Relaxed surfaces of Zr3GeO (Cmcm)

Miller indices refer to the conventional cell with roughly a = 3.5 Å, b = 11.1 Å, c = 8.6 Å. A slab's termination, or an adsorbate's site, needn't be the most stable one. Unless it was free, the lattice is the bulk crystal's, which may come from another functional.

A (010) slab with Zr2O4 beyond the crystal's formula (Ge8O12Zr26), relaxed in r2SCAN:
46
Lattice="3.5444 0 0 0 17.105 0 0 0 27.356" pbc="T T F"
Zr 0 10.678 7.754
O 0 8.669 8.315
O 0 12.7 8.278
O 0 4.547 8.406
O 0 16.833 8.36
Zr 0 14.808 8.911
Zr 0 6.566 8.956
Zr 1.772 0.295 9.44
Zr 1.772 3.985 9.49
Zr 1.772 9.015 9.695
Zr 1.772 12.346 9.661
Ge 0 2.136 10.85
Ge 1.772 14.959 10.914
Ge 1.772 6.419 10.961
Ge 0 10.688 11.033
Zr 0 16.684 12.141
Zr 0 4.708 12.21
Zr 0 13.259 12.194
Zr 0 8.109 12.254
Zr 1.772 2.161 12.972
Zr 1.772 10.667 13.113
O 1.772 0.043 13.598
O 1.772 4.276 13.678
O 1.772 12.829 13.678
O 1.772 8.51 13.758
Zr 1.772 14.99 14.243
Zr 1.772 6.392 14.384
Zr 0 0.443 15.102
Zr 0 3.844 15.146
Zr 0 8.973 15.215
Zr 0 12.399 15.162
Ge 0 14.97 16.323
Ge 1.772 2.134 16.395
Ge 1.772 10.698 16.442
Ge 0 6.416 16.506
Zr 1.772 13.312 17.695
Zr 1.772 16.642 17.66
Zr 1.772 4.567 17.866
Zr 1.772 8.257 17.916
Zr 0 1.986 18.4
Zr 0 10.85 18.445
O 0 4.006 18.95
O 0 8.825 18.996
O 0 16.989 19.041
O 0 12.958 19.078
Zr 0 14.979 19.602

A (010) slab with Zr2O2 beyond the crystal's formula (Ge4O6Zr14), relaxed in r2SCAN:
24
Lattice="3.5444 0 0 0 8.5525 0 0 0 27.356" pbc="T T F"
Zr 0 2.138 7.788
O 0 0.061 8.279
O 0 4.216 8.279
Zr 0 6.414 8.851
Zr 1.772 0.403 9.613
Zr 1.772 3.874 9.613
Ge 0 2.138 10.936
Ge 1.772 6.414 10.874
Zr 0 4.726 12.188
Zr 0 8.102 12.188
Zr 1.772 2.138 13.039
O 1.772 0 13.678
O 1.772 4.276 13.678
Zr 1.772 6.414 14.317
Zr 0 0.45 15.168
Zr 0 3.826 15.168
Ge 0 6.414 16.42
Ge 1.772 2.138 16.482
Zr 1.772 4.679 17.743
Zr 1.772 8.15 17.743
Zr 0 2.138 18.505
O 0 4.337 19.077
O 0 8.492 19.077
Zr 0 6.414 19.568

A (010) slab with O2 beyond the crystal's formula (Ge4O6Zr12), relaxed in r2SCAN:
22
Lattice="3.5444 0 0 0 8.5525 0 0 0 26.077" pbc="T T F"
O 0 4.401 7.775
O 0 8.428 7.775
Zr 0 6.414 8.367
Zr 1.772 0.375 8.875
Zr 1.772 3.901 8.875
Ge 0 2.138 10.311
Ge 1.772 6.414 10.36
Zr 0 4.687 11.583
Zr 0 8.142 11.583
Zr 1.772 2.138 12.41
O 1.772 0 13.038
O 1.772 4.276 13.038
Zr 1.772 6.414 13.667
Zr 0 0.411 14.494
Zr 0 3.866 14.494
Ge 1.772 2.138 15.717
Ge 0 6.414 15.766
Zr 1.772 4.651 17.202
Zr 1.772 8.178 17.202
Zr 0 2.138 17.71
O 0 0.124 18.302
O 0 4.152 18.302
